Relaxed structures from a DFT study of an SnS-type monolayer of SnSe; at +4% strain along the armchair axis with the other axis held

They can include metastable forms, forms that only their symmetry keeps from distorting, and reference structures, such as a clean host or a free molecule. Many lattices were held, and may come from another functional.

A free-standing sheet (2 Se and 2 Sn atoms), relaxed in r2SCAN+rVV10:
4
Lattice="4.6606 0 0 0 4.1758 0 0 0 17" pbc="T T F"
Sn 2.542 2.088 7.138
Se 0.211 0 7.213
Se 2.542 2.088 9.787
Sn 0.211 0 9.862

A free-standing sheet (2 Se and 2 Sn atoms), relaxed in r2SCAN+rVV10:
4
Lattice="4.6606 0 0 0 4.1758 0 0 0 17" pbc="T T F"
Sn 2.777 2.088 7.031
Se 4.636 0 7.273
Se 2.306 2.088 9.685
Sn 0.447 0 9.928

A free-standing sheet (2 Se and 2 Sn atoms), relaxed in r2SCAN+rVV10:
4
Lattice="4.6606 0 0 0 4.1758 0 0 0 17" pbc="T T F"
Sn 2.168 2.088 7.04
Se 0.253 0 7.283
Se 2.501 2.088 9.717
Sn 0.585 0 9.96

A free-standing sheet (2 Se and 2 Sn atoms), relaxed in r2SCAN+rVV10:
4
Lattice="4.6606 0 0 0 4.1758 0 0 0 17" pbc="T T F"
Sn 2.542 2.229 7.116
Se 0.211 4.035 7.238
Se 2.542 1.947 9.762
Sn 0.211 0.141 9.884

A free-standing sheet (2 Se and 2 Sn atoms), relaxed in r2SCAN+rVV10 while held at one point of the path of reversal:
4
Lattice="4.6606 0 0 0 4.1758 0 0 0 17" pbc="T T F"
Sn 2.167 2.087 7.017
Se 0.252 0 7.264
Se 2.501 2.088 9.695
Sn 0.587 0 9.941

A free-standing sheet (2 Se and 2 Sn atoms), relaxed in r2SCAN:
4
Lattice="4.7929 0 0 0 4.158 0 0 0 17" pbc="T T F"
Se 0.217 0 7.205
Sn 2.614 2.079 7.156
Sn 0.217 0 9.844
Se 2.614 2.079 9.795

A free-standing sheet (2 Se and 2 Sn atoms), relaxed in r2SCAN:
4
Lattice="4.7929 0 0 0 4.158 0 0 0 17" pbc="T T F"
Sn 2.887 2.079 7.027
Se 4.736 0 7.285
Se 2.34 2.08 9.673
Sn 0.492 4.157 9.932

A free-standing sheet (2 Se and 2 Sn atoms), relaxed in r2SCAN:
4
Lattice="4.7929 0 0 0 4.158 0 0 0 17" pbc="T T F"
Sn 2.165 2.079 7.025
Se 0.277 0 7.295
Se 2.554 2.079 9.705
Sn 0.666 0 9.975

A free-standing sheet (2 Se and 2 Sn atoms), relaxed in r2SCAN:
4
Lattice="4.7929 0 0 0 4.158 0 0 0 17" pbc="T T F"
Sn 2.614 2.244 7.13
Se 0.217 3.993 7.239
Se 2.614 1.914 9.761
Sn 0.217 0.165 9.87

A free-standing sheet (2 Se and 2 Sn atoms), relaxed in r2SCAN while held at one point of the path of reversal:
4
Lattice="4.7929 0 0 0 4.158 0 0 0 17" pbc="T T F"
Sn 2.163 2.079 7.001
Se 0.276 4.158 7.276
Se 2.555 2.079 9.682
Sn 0.668 0.001 9.957

A free-standing sheet (2 Se and 2 Sn atoms), relaxed in PBEsol:
4
Lattice="4.4059 0 0 0 4.2372 0 0 0 17" pbc="T T F"
Sn 2.524 2.117 7.128
Se 0.079 0.001 7.154
Sn 0.321 0 9.83
Se 2.282 2.119 9.805

A free-standing sheet (2 Se and 2 Sn atoms), relaxed in PBEsol:
4
Lattice="4.4059 0 0 0 4.2372 0 0 0 17" pbc="T T F"
Se 0.2 0 7.157
Sn 2.402 2.119 7.169
Sn 0.201 0 9.831
Se 2.403 2.119 9.843

A free-standing sheet (2 Se and 2 Sn atoms), relaxed in PBEsol:
4
Lattice="4.4059 0 0 0 4.2372 0 0 0 17" pbc="T T F"
Sn 2.403 2.185 7.164
Se 0.2 4.171 7.161
Sn 0.2 0.066 9.836
Se 2.403 2.052 9.839

A free-standing sheet (2 Se and 2 Sn atoms), relaxed in PBEsol while held at one point of the path of reversal:
4
Lattice="4.4059 0 0 0 4.2372 0 0 0 17" pbc="T T F"
Sn 2.401 2.183 7.153
Se 0.2 4.174 7.15
Sn 0.202 0.063 9.825
Se 2.403 2.056 9.827

A free-standing sheet (2 Se and 2 Sn atoms), relaxed in LDA:
4
Lattice="4.3653 0 0 0 4.1981 0 0 0 17" pbc="T T F"
Sn 2.496 2.097 7.128
Se 0.082 0.001 7.168
Sn 0.314 0 9.831
Se 2.265 2.1 9.79

A free-standing sheet (2 Se and 2 Sn atoms), relaxed in LDA:
4
Lattice="4.3653 0 0 0 4.1981 0 0 0 17" pbc="T T F"
Se 0.198 0 7.172
Sn 2.38 2.099 7.167
Sn 0.199 0 9.833
Se 2.381 2.099 9.828

A free-standing sheet (2 Se and 2 Sn atoms), relaxed in LDA:
4
Lattice="4.3653 0 0 0 4.1981 0 0 0 17" pbc="T T F"
Sn 2.381 2.161 7.164
Se 0.198 4.137 7.176
Sn 0.198 0.062 9.836
Se 2.381 2.038 9.824

A free-standing sheet (2 Se and 2 Sn atoms), relaxed in LDA while held at one point of the path of reversal:
4
Lattice="4.3653 0 0 0 4.1981 0 0 0 17" pbc="T T F"
Sn 2.379 2.156 7.144
Se 0.198 4.142 7.157
Sn 0.2 0.055 9.818
Se 2.38 2.043 9.805
